Relaxed surfaces of TeSr2Sb2MgCd (R3m)

Miller indices refer to the conventional cell with roughly a = 4.7 Å, c = 35.1 Å. A slab's termination, or an adsorbate's site, needn't be the most stable one. Unless it was free, the lattice is the bulk crystal's, which may come from another functional.

A (01-15) slab (4 Cd, 4 Mg, 8 Sb, 8 Sr and 4 Te atoms), relaxed in r2SCAN+rVV10 with the first 12 atoms held:
28
Lattice="4.7096 0 0 2.3548 13.5126 0 0 0 28.1512" pbc="T T F"
Sb 4.71 0.645 11.929
Sr 4.71 11.75 12.101
Te 2.355 9.405 12.309
Sr 4.71 7.061 12.517
Sb 2.355 4.663 12.695
Cd 4.71 3.175 13.401
Mg 4.71 0.087 14.75
Sb 4.71 12.105 15.453
Sr 2.355 9.698 15.626
Te 4.71 7.354 15.834
Sr 2.355 5.009 16.042
Sb 4.71 2.612 16.22
Mg 4.71 4.14 8.168
Sb 2.355 2.669 8.35
Sr 4.71 0.261 8.667
Te 4.71 11.459 8.731
Sb 4.71 6.772 9.025
Sr 2.355 9.15 9.054
Cd 2.355 5.369 9.929
Mg 2.355 2.163 11.194
Cd 2.355 1.097 16.994
Mg 4.71 11.427 18.231
Sb 2.355 9.993 19.032
Sr 4.71 7.616 19.104
Te 2.355 5.316 19.412
Sr 4.71 3.006 19.463
Sb 2.355 0.634 19.854
Cd 2.355 12.64 19.877

A (11-20) slab (5 Cd, 5 Mg, 10 Sb, 10 Sr and 5 Te atoms), relaxed in r2SCAN+rVV10:
35
Lattice="8.1572 0 0 2.7191 11.6782 0 0 0 24.8191" pbc="T T F"
Sb 8.052 7.699 7.491
Te 8.154 0.005 7.629
Sb 2.805 3.96 7.583
Sr 5.517 1.941 7.863
Sr 5.324 9.718 7.857
Mg 8.359 4.943 7.955
Cd 2.503 6.737 8.049
Sr 9.531 9.735 9.93
Sr 1.337 1.915 9.964
Mg 4.042 4.8 10.023
Cd 6.889 6.925 9.981
Te 6.796 11.669 10.001
Sb 6.784 3.926 10.078
Sb 4.124 7.769 10.114
Sr 5.458 1.898 12.41
Sb 2.72 3.887 12.41
Mg 8.189 4.882 12.41
Cd 2.676 6.805 12.41
Sb 8.158 7.798 12.41
Sr 5.431 9.795 12.41
Te 10.867 11.665 12.41
Sb 6.784 3.926 14.741
Sb 4.124 7.769 14.705
Mg 4.042 4.8 14.796
Cd 6.889 6.925 14.838
Te 6.796 11.669 14.818
Sr 1.337 1.915 14.855
Sr 9.531 9.735 14.889
Cd 2.503 6.737 16.77
Mg 8.359 4.943 16.864
Sr 5.517 1.941 16.957
Sr 5.324 9.718 16.962
Te 8.154 0.005 17.19
Sb 2.805 3.96 17.237
Sb 8.052 7.699 17.329

A (0001) slab (1 Cd, 1 Mg, 2 Sb, 2 Sr and 1 Te atoms), relaxed in r2SCAN+rVV10 with the first atom held:
7
Lattice="4.7096 0 0 -2.3548 4.0786 0 0 0 25.0876" pbc="T T F"
Te 0 0 12.535
Cd 0 0 8
Sb 2.355 1.36 8.535
Sr 0 2.719 10.615
Sr 2.355 1.36 14.457
Sb 0 2.719 16.57
Mg 0 0 17.15

A (01-18) slab (4 Cd, 4 Mg, 8 Sb, 8 Sr and 4 Te atoms), relaxed in r2SCAN+rVV10 with the first 14 atoms held:
28
Lattice="4.7096 0 0 0 15.9585 0 0 0 25.7037" pbc="T T F"
Sb 2.355 2.906 10.685
Cd 0 1.298 11.045
Sr 0 5.284 11.041
Te 2.355 7.616 11.356
Sr 0 9.949 11.671
Mg 0 13.947 11.678
Sb 2.355 12.335 12.034
Sb 0 0.127 13.669
Sr 2.355 2.504 14.026
Cd 2.355 14.477 14.03
Te 0 4.837 14.34
Sr 2.355 7.17 14.655
Mg 2.355 11.167 14.663
Sb 0 9.555 15.019
Sb 0 5.757 7.596
Sr 2.355 8.065 8.097
Cd 2.355 4.52 8.299
Te 0 10.433 8.338
Sr 2.355 12.644 8.753
Sb 0 15.086 8.974
Mg 2.355 0.605 9.06
Cd 0 11.937 16.525
Sb 2.355 13.396 16.758
Sr 0 15.826 16.946
Te 2.355 2.064 17.361
Mg 0 8.071 17.523
Sr 0 4.447 17.618
Sb 2.355 6.764 18.012
